Relaxed point defects in MgTi2O5 (Cmcm)

Each is one defect in a periodic cell, named by the atoms that it adds and removes. Nearby atoms may have rearranged, and its site needn't be the most stable one. Unless it was free, the lattice is the bulk crystal's, which may come from another functional.

Al in place of one Mg atom (AlMg19O100Ti40, charge +1), loosely relaxed in r2SCAN:
160
Lattice="-5.593 4.8624 10.0147 -7.4574 0 -10.0147 -3.7287 -9.7247 10.0147" pbc="T T T"
O -7.459 0.521 -6.21
Ti -7.457 -1.27 -5.697
O -9.316 -1.799 -5.643
O -7.456 -3.019 -4.396
O -9.325 1.819 -4.371
Ti -9.317 -3.563 -4.342
Ti -7.458 1.331 -4.325
O -9.309 -5.313 -3.875
O -3.727 -0.459 -3.872
O -7.457 -0.433 -3.914
O -9.318 -2.748 -2.502
O -5.597 -2.747 -2.506
Mg -7.456 -1.89 -2.52
O -11.191 2.117 -2.5
O -9.347 -5.324 -1.127
O -11.195 -0.452 -1.133
O -7.457 -0.452 -1.142
O -3.729 -0.459 -1.137
Ti -9.321 -3.553 -0.671
Ti -5.593 -3.568 -0.673
Ti -11.192 1.299 -0.668
Ti -7.457 1.294 -0.662
O -11.186 -3.042 -0.625
O -7.457 -3.046 -0.626
O -9.322 1.822 -0.623
O -5.587 1.824 -0.619
Ti -9.319 -6.156 0.644
O -9.324 -1.823 0.622
O -5.596 -1.819 0.623
O -1.858 -1.8 0.636
O -11.192 3.064 0.637
O -11.186 -6.714 0.67
O -7.479 -6.678 0.678
Ti -11.187 -1.287 0.672
Ti -7.457 -1.297 0.668
Ti -3.731 -1.301 0.671
Ti -13.05 3.595 0.689
Ti -9.318 3.564 0.675
O -9.318 -4.416 1.138
O -5.588 -4.405 1.135
O -11.187 0.465 1.136
O -7.459 0.458 1.13
O -3.735 0.451 1.13
O -11.186 -9.202 1.204
Al -11.186 -7.866 2.505
Mg -7.494 -7.834 2.504
O -9.464 -7.134 2.504
Mg -13.05 -2.959 2.503
Mg -9.322 -2.958 2.503
Mg -5.595 -2.954 2.502
Mg -1.865 -2.949 2.502
O -11.186 -2.108 2.503
O -7.46 -2.108 2.501
O -3.73 -2.114 2.503
Mg -11.185 1.913 2.504
Mg -7.454 1.904 2.504
Mg -3.692 1.888 2.504
O -9.319 2.746 2.503
O -5.585 2.738 2.506
O -13.051 2.775 2.504
O -13.055 -4.417 3.869
O -9.32 -4.417 3.869
O -5.588 -4.405 3.87
O -11.189 0.465 3.872
O -7.458 0.461 3.874
O -3.735 0.452 3.878
O -11.187 -6.716 4.334
O -7.478 -6.677 4.33
Ti -5.592 -6.159 4.322
Ti -11.186 -1.286 4.335
Ti -7.457 -1.29 4.336
Ti -3.733 -1.3 4.336
Ti -9.318 3.563 4.335
Ti -13.052 -6.158 4.363
Ti -9.319 -6.158 4.361
O -13.049 -1.824 4.38
O -9.323 -1.822 4.383
O -5.597 -1.819 4.381
O -11.192 3.063 4.371
O -7.452 3.05 4.378
O -9.32 -7.904 5.64
O -5.6 -7.904 5.626
O -11.187 -3.04 5.629
O -7.459 -3.048 5.635
O -3.724 -3.046 5.632
O -9.321 1.819 5.63
O -5.585 1.826 5.624
Ti -7.457 -8.438 5.679
Ti -13.05 -3.553 5.674
Ti -9.323 -3.555 5.677
Ti -5.593 -3.569 5.675
Ti -11.188 1.299 5.676
Ti -7.454 1.296 5.679
Ti -3.734 1.286 5.681
O -13.025 -5.324 6.132
O -9.35 -5.324 6.133
O -5.613 -5.323 6.132
O -11.19 -0.452 6.142
O -7.455 -0.455 6.142
O -3.732 -0.459 6.145
O -11.184 -7.606 7.509
O -7.459 -7.611 7.511
O -3.732 -7.605 7.513
Mg -13.056 -6.769 7.517
Mg -9.316 -6.764 7.521
Mg -5.601 -6.766 7.502
O -13.051 -2.754 7.506
O -9.326 -2.753 7.51
O -5.594 -2.757 7.515
Mg -14.911 -1.903 7.502
Mg -11.189 -1.902 7.513
Mg -7.458 -1.905 7.512
Mg -3.729 -1.906 7.513
O -7.449 2.117 7.511
Mg -9.32 2.952 7.511
Mg -5.591 2.975 7.525
O -13.051 -5.32 8.879
O -9.304 -5.319 8.89
O -5.57 -5.325 8.889
O -11.204 -0.461 8.888
O -7.448 -0.454 8.881
O -5.594 4.431 8.921
Ti -7.46 -8.439 9.344
Ti -3.731 -8.392 9.331
Ti -13.05 -3.576 9.347
Ti -9.325 -3.567 9.349
Ti -5.594 -3.556 9.347
Ti -7.452 1.298 9.345
O -5.597 -7.904 9.383
O -14.913 -3.041 9.379
O -11.195 -3.042 9.397
O -7.46 -3.046 9.391
O -9.316 1.816 9.389
O -5.592 1.844 9.406
O -11.18 -6.675 10.646
O -9.322 -1.811 10.644
O -5.592 -1.826 10.641
O -7.436 -6.678 10.693
Ti -9.319 -6.157 10.701
Ti -5.595 -6.159 10.661
Ti -11.185 -1.296 10.697
Ti -7.456 -1.288 10.686
O -13.049 -4.409 11.146
O -7.449 0.464 11.149
O -9.326 -4.403 11.153
O -5.596 -4.418 11.154
O -5.452 -7.136 12.517
Mg -9.321 -2.953 12.519
O -11.191 -2.125 12.518
O -7.455 -2.108 12.518
O -13.048 -4.41 13.892
O -9.325 -4.406 13.889
O -7.451 0.465 13.886
O -7.435 -6.678 14.346
Ti -9.32 -6.164 14.342
Ti -7.455 -1.287 14.347
O -9.321 -1.81 14.391
O -7.461 -3.044 15.648
Ti -9.325 -3.569 15.683
O -9.305 -5.318 16.155

Al in place of one Mg atom (AlMg9O50Ti20, charge +1), relaxed in HSE06:
80
Lattice="0 -9.7247 0 0 0 10.0147 -9.3217 -4.8624 0" pbc="T T T"
Ti -7.45 -11.014 0.638
O -7.464 -6.667 0.631
Ti -1.86 -6.155 0.643
O -1.855 -1.804 0.634
O -9.319 -11.581 0.659
O -5.618 -11.537 0.675
Ti -3.727 -11.025 0.688
O -3.7 -6.675 0.674
Ti -5.582 -6.162 0.687
Ti -9.317 -6.124 0.692
O -7.464 -9.286 1.126
O -3.72 -9.284 1.121
O -5.6 -4.421 1.122
O -1.857 -4.424 1.127
O -9.32 -14.069 1.198
Al -9.32 -12.722 2.504
O -7.601 -11.98 2.504
Mg -7.455 -7.829 2.5
Mg -3.684 -7.843 2.502
O -1.717 -7.119 2.498
O -5.589 -6.98 2.501
O -9.32 -6.938 2.502
Mg -5.634 -2.98 2.502
Mg -1.863 -2.968 2.501
O -3.729 -2.117 2.503
O 0 -9.208 3.811
O -7.463 -9.285 3.875
O -3.718 -9.284 3.882
O -5.601 -4.421 3.882
O -1.857 -4.424 3.875
O -5.62 -11.536 4.329
Ti -3.73 -11.025 4.316
O -3.699 -6.675 4.328
O 0.001 -6.718 4.339
Ti -5.582 -6.163 4.315
Ti -9.316 -6.131 4.311
Ti -7.452 -11.015 4.36
O -7.462 -6.666 4.37
Ti -1.861 -6.15 4.366
O -1.856 -1.807 4.373
O -7.455 -12.761 5.639
O -9.319 -7.875 5.602
O -5.593 -7.903 5.61
O -1.865 -7.901 5.641
O -3.727 -3.04 5.609
Ti -7.466 -8.415 5.667
Ti -3.736 -8.447 5.679
Ti -0.004 -8.392 5.684
Ti -5.591 -3.583 5.679
Ti -1.86 -3.548 5.669
O -7.487 -10.171 6.122
O -3.747 -10.18 6.127
O -9.32 -5.281 6.091
O -5.573 -5.317 6.125
O -1.833 -5.307 6.122
O -9.32 -12.47 7.511
O -5.584 -12.492 7.509
Mg -7.44 -11.618 7.509
Mg -3.73 -11.625 7.51
O -7.464 -7.621 7.509
O -3.736 -7.628 7.509
Mg -5.591 -6.763 7.508
Mg -1.88 -6.756 7.509
O -1.856 -2.759 7.507
Mg 0.001 -1.861 7.51
O -7.482 -10.17 8.896
O -3.745 -10.179 8.893
O -5.572 -5.317 8.891
O -1.832 -5.308 8.895
O 0.001 -0.418 8.928
Ti -7.467 -8.411 9.349
Ti -3.736 -8.445 9.339
Ti -0.002 -8.389 9.333
Ti -5.59 -3.584 9.34
O -7.452 -12.763 9.38
O -5.593 -7.901 9.408
O -1.865 -7.899 9.38
Ti -1.859 -3.553 9.351
O -3.725 -3.04 9.408
O 0 -3.012 9.414

Al in place of one Mg atom (AlMg9O50Ti20, atomic moments summing to 0.9 μB), loosely relaxed in HSE06:
80
Lattice="0 -9.7247 0 0 0 10.0147 -9.3217 -4.8624 0" pbc="T T T"
O -9.319 -11.565 0.625
Ti -7.457 -11.013 0.635
O -7.449 -6.662 0.609
Ti -1.852 -6.153 0.634
O -1.868 -1.8 0.609
O -5.629 -11.537 0.671
Ti -3.734 -11.03 0.693
O -3.687 -6.676 0.668
Ti -5.575 -6.17 0.693
Ti -9.316 -6.14 0.721
O -7.462 -9.283 1.123
O -3.714 -9.289 1.125
O -5.602 -4.427 1.124
O -1.859 -4.422 1.122
O -9.32 -14.072 1.207
O -9.32 -6.997 2.431
Al -9.32 -12.738 2.514
O -7.619 -11.973 2.497
Mg -7.445 -7.831 2.498
Mg -3.667 -7.847 2.501
O -1.698 -7.111 2.495
O -5.567 -6.991 2.476
Mg -5.649 -2.984 2.5
Mg -1.871 -2.971 2.498
O -3.748 -2.13 2.478
O -9.32 -13.995 3.847
O -7.452 -9.288 3.872
O -3.696 -9.291 3.882
O -5.622 -4.429 3.881
O -1.867 -4.425 3.872
O -5.628 -11.554 4.315
Ti -3.722 -11.045 4.324
O -3.69 -6.693 4.315
Ti -5.59 -6.181 4.325
Ti -9.317 -6.127 4.316
O -9.321 -11.511 4.372
Ti -7.455 -11.012 4.376
O -7.39 -6.723 4.355
Ti -1.857 -6.148 4.377
O -1.924 -1.86 4.359
O -9.32 -7.885 5.616
O -5.571 -7.914 5.634
O -3.748 -3.05 5.627
O -7.446 -12.749 5.66
Ti -3.72 -8.455 5.663
Ti -7.456 -8.401 5.655
Ti -0.002 -8.403 5.678
O -1.873 -7.888 5.664
Ti -5.605 -3.593 5.667
Ti -1.869 -3.538 5.657
O -7.455 -10.159 6.126
O -3.75 -10.186 6.13
O -5.57 -5.324 6.13
O -1.862 -5.296 6.127
O -9.32 -5.235 6.156
O -5.587 -12.493 7.519
O -9.319 -12.435 7.539
Mg -7.442 -11.616 7.508
Mg -3.742 -11.628 7.51
O -7.457 -7.612 7.51
O -3.731 -7.629 7.522
Mg -5.578 -6.769 7.51
Mg -1.877 -6.756 7.508
O -1.864 -2.749 7.508
Mg 0.001 -1.853 7.509
O -7.472 -10.164 8.889
O -3.765 -10.18 8.885
O -5.553 -5.317 8.884
O -1.843 -5.302 8.888
O 0.001 -0.418 8.927
Ti -7.463 -8.406 9.345
Ti -3.73 -8.449 9.332
Ti -0.002 -8.398 9.319
Ti -5.596 -3.588 9.334
Ti -1.864 -3.545 9.346
O -7.449 -12.77 9.384
O -5.589 -7.904 9.411
O -1.868 -7.907 9.383
O -3.731 -3.042 9.412
O 0.001 -3.018 9.409

Sb in place of one Mg atom (Mg9O50SbTi20, charge +3), loosely relaxed in r2SCAN:
80
Lattice="0 -9.7247 0 0 0 10.0147 -9.3217 -4.8624 0" pbc="T T T"
Ti -7.387 -10.977 0.568
O -7.461 -6.686 0.623
Ti -1.927 -6.116 0.572
O -1.857 -1.824 0.623
O -5.601 -11.523 0.663
Ti -3.722 -11.011 0.683
O -3.716 -6.659 0.663
Ti -9.317 -6.235 0.658
Ti -5.591 -6.15 0.682
O -9.317 -11.568 0.767
O -7.436 -9.27 1.124
O -3.714 -9.264 1.121
O -5.61 -4.403 1.122
O -1.89 -4.408 1.125
O -9.32 -14.1 1.169
Sb -9.318 -12.687 2.506
O -7.491 -12.012 2.506
Mg -3.76 -7.852 2.502
Mg -7.436 -7.835 2.501
O -1.824 -7.152 2.497
O -9.321 -6.963 2.503
O -5.599 -6.97 2.501
Mg -5.555 -2.991 2.501
Mg -1.883 -2.973 2.502
O -3.717 -2.106 2.502
O -0.004 -9.239 3.836
O -7.434 -9.27 3.878
O -3.712 -9.264 3.881
O -5.608 -4.402 3.881
O -1.888 -4.409 3.878
O -9.321 -11.566 4.239
O -5.601 -11.521 4.341
Ti -3.721 -11.011 4.321
O -3.715 -6.66 4.338
Ti -9.316 -6.236 4.346
Ti -5.59 -6.149 4.32
Ti -7.388 -10.978 4.432
O -7.46 -6.685 4.378
Ti -1.924 -6.114 4.435
O -1.857 -1.825 4.382
O -7.473 -12.753 5.636
O -9.319 -7.861 5.597
O -5.585 -7.906 5.627
O -1.85 -7.891 5.64
O -3.736 -3.046 5.626
Ti -3.725 -8.452 5.69
Ti -7.437 -8.387 5.675
Ti -0.002 -8.417 5.733
Ti -5.6 -3.589 5.69
Ti -1.888 -3.521 5.676
O -7.487 -10.171 6.148
O -3.73 -10.192 6.137
O -9.319 -5.303 6.109
O -5.587 -5.329 6.136
O -1.829 -5.308 6.147
O -9.32 -12.457 7.509
O -5.597 -12.484 7.508
Mg -7.434 -11.626 7.509
Mg -3.744 -11.629 7.51
O -7.465 -7.611 7.509
O -3.724 -7.621 7.509
Mg -5.577 -6.767 7.508
Mg -1.886 -6.764 7.509
O -1.856 -2.749 7.508
Mg 0.001 -1.878 7.509
O -7.484 -10.17 8.871
O -3.73 -10.191 8.882
O -5.587 -5.33 8.881
O -1.824 -5.309 8.871
O 0 -0.441 8.91
Ti -3.726 -8.45 9.328
Ti -7.438 -8.382 9.34
Ti -0.001 -8.417 9.282
Ti -5.6 -3.59 9.328
Ti -1.888 -3.525 9.342
O -7.472 -12.754 9.381
O -5.585 -7.905 9.391
O -1.849 -7.89 9.381
O -3.735 -3.046 9.391
O 0 -2.998 9.42

Sb in place of one Mg atom (Mg9O50SbTi20, charge +1), loosely relaxed in r2SCAN:
80
Lattice="0 -9.7247 0 0 0 10.0147 -9.3217 -4.8624 0" pbc="T T T"
O -9.287 -11.545 0.613
O -5.558 -11.532 0.558
Ti -7.395 -10.956 0.632
O -7.451 -6.65 0.63
Ti -1.862 -6.147 0.602
O -1.877 -1.892 0.595
Ti -0.018 -1.409 0.613
Ti -3.718 -11.018 0.657
O -3.703 -6.676 0.653
Ti -5.576 -6.147 0.68
O -0.313 -9.361 1.035
O -3.714 -9.272 1.127
O -7.457 -9.215 1.112
O -5.601 -4.391 1.137
O -1.855 -4.428 1.127
Sb -9.255 -12.826 2.503
O -7.259 -11.59 2.502
Mg -7.446 -7.794 2.503
Mg -3.726 -7.834 2.503
O -1.804 -7.066 2.503
O -5.58 -6.97 2.503
Mg -1.872 -2.986 2.503
Mg -5.537 -2.944 2.503
O -3.714 -2.1 2.503
O -0.006 -2.117 2.503
O -3.715 -9.272 3.878
O -7.461 -9.216 3.893
O -5.602 -4.391 3.869
O -1.857 -4.428 3.879
O -0.309 -9.361 3.971
Ti -3.719 -11.017 4.349
Ti -5.577 -6.148 4.326
O -9.287 -11.545 4.393
O -5.559 -11.532 4.448
Ti -7.397 -10.955 4.375
O -7.452 -6.651 4.376
O -3.703 -6.676 4.354
Ti -1.862 -6.148 4.403
O -1.877 -1.891 4.41
Ti -0.019 -1.408 4.394
O -7.473 -12.794 5.609
O -9.313 -7.911 5.647
O -5.573 -7.898 5.615
Ti -0.001 -8.469 5.744
Ti -7.418 -8.405 5.689
Ti -3.714 -8.44 5.684
O -1.86 -7.904 5.679
Ti -5.602 -3.575 5.687
Ti -1.886 -3.562 5.693
O -3.73 -3.073 5.664
O -3.692 -10.188 6.148
O -5.569 -5.326 6.133
O -7.403 -10.158 6.161
O -9.231 -5.35 6.177
O -1.86 -5.328 6.154
O -9.314 -12.465 7.51
O -5.614 -12.478 7.51
Mg -7.446 -11.618 7.51
Mg -3.739 -11.639 7.51
O -7.428 -7.601 7.51
O -3.741 -7.618 7.509
Mg -9.298 -6.807 7.511
Mg -5.571 -6.756 7.51
Mg -1.882 -6.782 7.51
O -1.857 -2.753 7.51
O -9.228 -5.349 8.845
O -7.408 -10.158 8.86
O -3.693 -10.188 8.873
O -5.569 -5.327 8.888
O -1.862 -5.327 8.866
Ti -0.002 -8.468 9.277
Ti -7.419 -8.405 9.332
Ti -3.714 -8.44 9.336
O -1.861 -7.903 9.34
Ti -5.602 -3.575 9.333
Ti -1.886 -3.56 9.327
O -7.473 -12.795 9.412
O -9.312 -7.911 9.374
O -5.573 -7.897 9.404
O -3.73 -3.073 9.357

Sb in place of one Mg atom (Mg19O100SbTi40, charge +2, atomic moments summing to 0.9 μB), loosely relaxed in r2SCAN:
160
Lattice="-5.593 4.8624 10.0147 -7.4574 0 -10.0147 -3.7287 -9.7247 10.0147" pbc="T T T"
O -7.456 0.434 -6.119
O -9.324 -1.835 -5.635
Ti -7.458 -1.396 -5.645
O -7.456 -3.045 -4.39
O -9.31 1.811 -4.371
Ti -9.335 -3.584 -4.337
Ti -7.456 1.278 -4.243
O -9.323 -5.329 -3.877
O -7.456 -0.478 -3.861
O -3.729 -0.471 -3.871
O -9.318 -2.758 -2.501
O -5.593 -2.766 -2.504
Mg -7.45 -1.92 -2.487
O -11.184 2.097 -2.504
O -9.325 -5.314 -1.152
O -11.18 -0.47 -1.136
O -7.454 -0.463 -1.125
O -3.729 -0.471 -1.137
Ti -5.59 -3.577 -0.67
Ti -9.32 -3.534 -0.675
Ti -11.171 1.274 -0.676
O -11.185 -3.046 -0.626
O -7.454 -3.049 -0.624
Ti -7.452 1.277 -0.638
O -9.316 1.807 -0.625
O -5.589 1.808 -0.62
O -7.453 -6.682 0.639
Ti -9.265 -6.128 0.583
O -9.32 -1.829 0.623
O -5.593 -1.823 0.627
O -1.865 -1.834 0.624
O -11.183 3.029 0.627
Ti -13.05 3.467 0.636
O -11.185 -6.696 0.695
Ti -11.184 -1.301 0.676
Ti -7.453 -1.306 0.679
Ti -3.735 -1.31 0.67
Ti -9.318 3.557 0.677
O -11.183 -9.29 1.111
O -9.306 -4.41 1.127
O -5.582 -4.409 1.135
O -11.184 0.448 1.133
O -7.457 0.449 1.144
O -3.724 0.446 1.126
Sb -11.185 -7.852 2.505
Mg -7.415 -7.847 2.506
O -9.318 -7.058 2.505
Mg -13.049 -2.966 2.502
Mg -9.319 -2.965 2.506
Mg -5.592 -2.961 2.502
Mg -1.875 -2.972 2.5
O -11.185 -2.121 2.504
O -7.457 -2.118 2.504
O -3.727 -2.118 2.502
Mg -11.176 1.889 2.505
Mg -7.463 1.898 2.51
Mg -3.767 1.874 2.502
O -13.05 2.73 2.503
O -9.324 2.743 2.506
O -5.601 2.738 2.504
O -13.065 -4.41 3.883
O -9.307 -4.409 3.885
O -5.583 -4.406 3.871
O -11.185 0.449 3.875
O -3.724 0.446 3.876
O -7.458 0.452 3.874
O -11.184 -6.695 4.312
Ti -5.574 -6.156 4.328
Ti -11.182 -1.298 4.334
Ti -7.454 -1.296 4.336
Ti -3.737 -1.308 4.333
Ti -9.318 3.553 4.339
O -7.452 -6.679 4.368
Ti -13.103 -6.13 4.424
Ti -9.264 -6.127 4.426
O -13.048 -1.827 4.387
O -9.32 -1.828 4.386
O -5.593 -1.823 4.379
O -11.185 3.027 4.382
O -7.459 3.041 4.382
O -9.331 -7.912 5.642
O -5.597 -7.92 5.629
O -7.453 -3.05 5.638
O -3.728 -3.056 5.637
O -11.187 -3.047 5.635
O -9.317 1.804 5.635
O -5.586 1.805 5.626
Ti -7.456 -8.451 5.684
Ti -5.593 -3.573 5.673
Ti -13.052 -3.534 5.684
Ti -9.319 -3.533 5.688
Ti -11.167 1.274 5.687
Ti -7.453 1.278 5.679
Ti -3.73 1.273 5.682
O -5.595 -5.326 6.13
O -11.18 -0.471 6.146
O -7.453 -0.468 6.141
O -3.728 -0.471 6.141
O -13.046 -5.314 6.159
O -9.323 -5.313 6.162
O -11.183 -7.612 7.525
O -7.458 -7.621 7.511
O -3.733 -7.611 7.496
Mg -13.057 -6.778 7.529
Mg -9.312 -6.774 7.534
Mg -5.604 -6.774 7.488
O -13.053 -2.752 7.51
O -9.325 -2.752 7.511
O -5.591 -2.752 7.513
Mg -14.913 -1.911 7.494
Mg -11.188 -1.91 7.52
Mg -7.457 -1.911 7.509
Mg -3.726 -1.912 7.507
O -7.452 2.098 7.51
Mg -9.319 2.941 7.51
Mg -5.59 2.938 7.49
O -13.05 -5.329 8.884
O -9.32 -5.326 8.89
O -5.59 -5.314 8.858
O -11.191 -0.467 8.887
O -7.458 -0.469 8.876
O -5.592 4.383 8.866
Ti -3.73 -8.448 9.249
Ti -7.459 -8.451 9.338
Ti -13.048 -3.584 9.344
Ti -9.327 -3.572 9.348
Ti -5.597 -3.534 9.333
Ti -7.472 1.278 9.333
O -5.582 -7.913 9.38
O -11.192 -3.057 9.389
O -7.461 -3.052 9.384
O -14.926 -3.05 9.376
O -9.321 1.806 9.385
O -5.59 1.818 9.398
O -11.188 -6.682 10.649
Ti -5.647 -6.127 10.596
O -9.317 -1.822 10.639
O -5.591 -1.829 10.634
O -7.46 -6.679 10.654
Ti -9.336 -6.155 10.692
Ti -11.166 -1.295 10.688
Ti -7.454 -1.298 10.685
O -13.058 -4.412 11.147
O -5.607 -4.409 11.138
O -7.454 0.45 11.144
O -9.328 -4.406 11.151
O -5.595 -7.058 12.516
Mg -9.314 -2.959 12.514
O -11.176 -2.12 12.517
O -7.451 -2.116 12.516
O -13.057 -4.416 13.896
O -9.328 -4.413 13.878
O -7.455 0.452 13.887
Ti -9.337 -6.169 14.346
Ti -7.453 -1.299 14.341
O -7.459 -6.683 14.381
O -9.316 -1.822 14.388
O -7.463 -3.05 15.649
Ti -9.327 -3.581 15.66
O -9.316 -5.326 16.143

Sb in place of one Mg atom (Mg9O50SbTi20, charge +3), loosely relaxed in HSE06:
80
Lattice="0 -9.7247 0 0 0 10.0147 -9.3217 -4.8624 0" pbc="T T T"
Ti -7.387 -10.974 0.569
O -7.464 -6.69 0.617
Ti -1.926 -6.114 0.572
O -1.855 -1.825 0.617
O -5.604 -11.522 0.661
Ti -3.722 -11.009 0.684
O -3.713 -6.659 0.661
Ti -9.318 -6.235 0.663
Ti -5.589 -6.149 0.685
O -9.318 -11.57 0.772
O -7.435 -9.279 1.118
O -3.713 -9.274 1.114
O -5.609 -4.414 1.113
O -1.89 -4.417 1.117
O -9.32 -14.099 1.166
Sb -9.32 -12.689 2.495
O -7.503 -12.019 2.505
Mg -3.76 -7.863 2.503
Mg -7.435 -7.844 2.502
O -1.814 -7.155 2.5
O -9.32 -6.95 2.503
O -5.601 -6.961 2.502
Mg -5.555 -3.001 2.501
Mg -1.882 -2.981 2.501
O -3.717 -2.098 2.502
O -0.002 -9.233 3.836
O -7.434 -9.279 3.888
O -3.711 -9.275 3.891
O -5.608 -4.413 3.89
O -1.887 -4.416 3.886
O 0 -6.712 4.227
O -5.603 -11.522 4.343
Ti -3.722 -11.011 4.319
O -3.714 -6.659 4.341
Ti -9.316 -6.235 4.34
Ti -5.589 -6.148 4.319
Ti -7.385 -10.977 4.431
O -7.464 -6.686 4.385
Ti -1.928 -6.111 4.435
O -1.855 -1.826 4.388
O -7.473 -12.753 5.629
O -9.319 -7.853 5.589
O -5.588 -7.905 5.622
O -1.847 -7.889 5.634
O -3.732 -3.045 5.62
Ti -3.727 -8.452 5.691
Ti -7.437 -8.39 5.676
Ti -0.002 -8.415 5.737
Ti -5.597 -3.591 5.691
Ti -1.889 -3.524 5.678
O -7.488 -10.166 6.134
O -3.729 -10.181 6.128
O -9.32 -5.29 6.094
O -5.589 -5.32 6.128
O -1.829 -5.302 6.136
O -9.321 -12.47 7.51
O -5.597 -12.494 7.508
Mg -7.435 -11.619 7.508
Mg -3.744 -11.621 7.509
O -7.468 -7.623 7.51
O -3.723 -7.631 7.51
Mg -5.578 -6.76 7.509
Mg -1.887 -6.756 7.51
O -1.852 -2.759 7.508
Mg 0 -1.866 7.509
O -7.485 -10.166 8.881
O -3.73 -10.182 8.89
O -5.589 -5.32 8.89
O -1.827 -5.302 8.883
O 0.001 -0.427 8.925
Ti -3.728 -8.453 9.328
Ti -7.438 -8.39 9.341
Ti -0.002 -8.413 9.284
Ti -5.598 -3.59 9.326
Ti -1.888 -3.526 9.341
O -7.471 -12.753 9.385
O -9.32 -7.854 9.428
O -5.588 -7.905 9.398
O -1.848 -7.889 9.386
O -3.731 -3.044 9.396

Sb in place of one Mg atom (Mg9O50SbTi20, charge +2, atomic moments summing to 0.9 μB), loosely relaxed in HSE06:
80
Lattice="0 -9.7247 0 0 0 10.0147 -9.3217 -4.8624 0" pbc="T T T"
O -5.595 -11.524 0.629
Ti -7.403 -10.978 0.587
O -7.46 -6.691 0.609
O -3.728 -6.661 0.625
Ti -1.915 -6.117 0.589
O -1.863 -1.825 0.61
Ti 0 -1.378 0.643
Ti -3.725 -11.007 0.674
O -0.001 -6.686 0.681
Ti -5.592 -6.146 0.674
O -9.32 -14.148 1.112
O -7.445 -9.271 1.11
O -3.717 -9.268 1.115
O -5.612 -4.407 1.115
O -1.884 -4.408 1.109
O -7.461 -11.887 2.502
Mg -7.444 -7.835 2.499
Mg -3.759 -7.84 2.501
Sb -0.002 -7.831 2.501
O -5.6 -6.957 2.499
O -1.864 -7.021 2.495
Mg -5.562 -2.977 2.498
Mg -1.88 -2.974 2.5
O -3.722 -2.093 2.5
O -0.001 -2.109 2.5
O -7.444 -9.27 3.889
O -3.714 -9.269 3.884
O -0.003 -9.286 3.891
O -5.611 -4.407 3.882
O -1.882 -4.409 3.888
Ti -3.725 -11.007 4.325
O -0.003 -6.683 4.318
Ti -5.591 -6.144 4.324
O -5.596 -11.523 4.371
Ti -7.405 -10.98 4.41
O -7.458 -6.688 4.388
O -3.727 -6.662 4.371
Ti -9.319 -6.242 4.357
Ti -1.915 -6.114 4.414
O -1.863 -1.828 4.393
O -7.47 -12.763 5.632
O -5.589 -7.905 5.628
O -1.852 -7.903 5.636
O -3.737 -3.043 5.623
O -0.001 -3.015 5.611
Ti -7.438 -8.396 5.68
Ti -3.726 -8.441 5.685
Ti -0.005 -8.442 5.731
Ti -5.602 -3.581 5.686
Ti -1.893 -3.531 5.682
O -7.458 -10.161 6.139
O -3.73 -10.175 6.128
O -9.319 -5.313 6.133
O -5.597 -5.313 6.127
O -1.862 -5.299 6.138
O -5.6 -12.486 7.506
Mg -7.442 -11.618 7.507
Mg -3.747 -11.616 7.508
O -7.46 -7.617 7.508
O -3.725 -7.623 7.507
O 0.001 -7.609 7.509
Mg -5.58 -6.756 7.506
Mg -1.882 -6.758 7.506
O -1.867 -2.755 7.505
Mg -0.002 -1.899 7.507
O -7.458 -10.161 8.877
O -3.73 -10.175 8.888
O -5.597 -5.313 8.886
O -1.86 -5.3 8.874
O -0.002 -0.452 8.883
Ti -7.439 -8.392 9.332
Ti -3.728 -8.44 9.328
Ti -0.004 -8.443 9.282
Ti -5.603 -3.58 9.328
Ti -1.893 -3.536 9.333
O -7.47 -12.764 9.381
O -5.589 -7.905 9.386
O -1.853 -7.901 9.381
O -3.736 -3.043 9.388
O -0.003 -3.015 9.401

Sb in place of one Mg atom (Mg9O50SbTi20, charge +1), loosely relaxed in HSE06:
80
Lattice="0 -9.7247 0 0 0 10.0147 -9.3217 -4.8624 0" pbc="T T T"
O -5.552 -11.533 0.532
O -9.289 -11.545 0.598
O -7.456 -6.64 0.633
Ti -1.855 -6.147 0.592
O -1.879 -1.903 0.588
Ti -0.021 -1.414 0.615
Ti -7.396 -10.953 0.654
Ti -3.722 -11.017 0.654
O -3.695 -6.679 0.659
Ti -5.575 -6.142 0.685
O -0.345 -9.371 1.039
O -3.72 -9.285 1.119
O -7.461 -9.213 1.102
O -5.592 -4.398 1.13
O -1.857 -4.445 1.121
Sb -9.261 -12.876 2.502
O -7.201 -11.513 2.502
Mg -3.728 -7.851 2.503
Mg -7.449 -7.797 2.503
O -1.777 -7.12 2.503
O -5.582 -6.96 2.503
Mg -1.882 -3 2.503
Mg -5.534 -2.948 2.503
O -3.718 -2.088 2.503
O -0.016 -2.105 2.503
O -3.721 -9.285 3.887
O -7.464 -9.213 3.904
O -5.593 -4.398 3.876
O -1.857 -4.445 3.885
O -0.344 -9.37 3.967
O -3.695 -6.679 4.347
Ti -5.576 -6.143 4.322
O -9.289 -11.544 4.408
Ti -7.397 -10.953 4.352
Ti -3.723 -11.017 4.352
O -7.456 -6.641 4.373
Ti -1.855 -6.148 4.413
O -1.879 -1.903 4.418
Ti -0.022 -1.413 4.391
O -5.553 -11.533 4.473
O -7.473 -12.799 5.597
O -9.313 -7.9 5.637
O -5.573 -7.895 5.605
Ti 0.001 -8.461 5.743
Ti -7.418 -8.409 5.688
Ti -3.715 -8.441 5.685
O -1.862 -7.902 5.686
Ti -5.604 -3.578 5.69
Ti -1.888 -3.562 5.694
O -3.726 -3.077 5.674
O -3.688 -10.177 6.142
O -7.404 -10.147 6.149
O -5.57 -5.319 6.124
O -1.854 -5.322 6.147
O -9.238 -5.333 6.158
O -9.307 -12.48 7.51
O -5.62 -12.486 7.51
Mg -7.445 -11.6 7.51
Mg -3.737 -11.633 7.51
O -7.429 -7.61 7.51
O -3.749 -7.629 7.51
Mg -9.292 -6.787 7.511
Mg -1.885 -6.778 7.51
Mg -5.576 -6.746 7.51
O -1.847 -2.767 7.51
O -3.689 -10.177 8.878
O -7.407 -10.146 8.871
O -9.238 -5.332 8.863
O -5.571 -5.319 8.897
O -1.855 -5.322 8.873
Ti 0 -8.461 9.277
Ti -7.418 -8.409 9.332
Ti -3.716 -8.441 9.335
O -1.863 -7.902 9.334
Ti -5.604 -3.577 9.33
Ti -1.888 -3.561 9.325
O -3.725 -3.077 9.347
O -7.473 -12.799 9.424
O -9.312 -7.9 9.384
O -5.573 -7.895 9.415
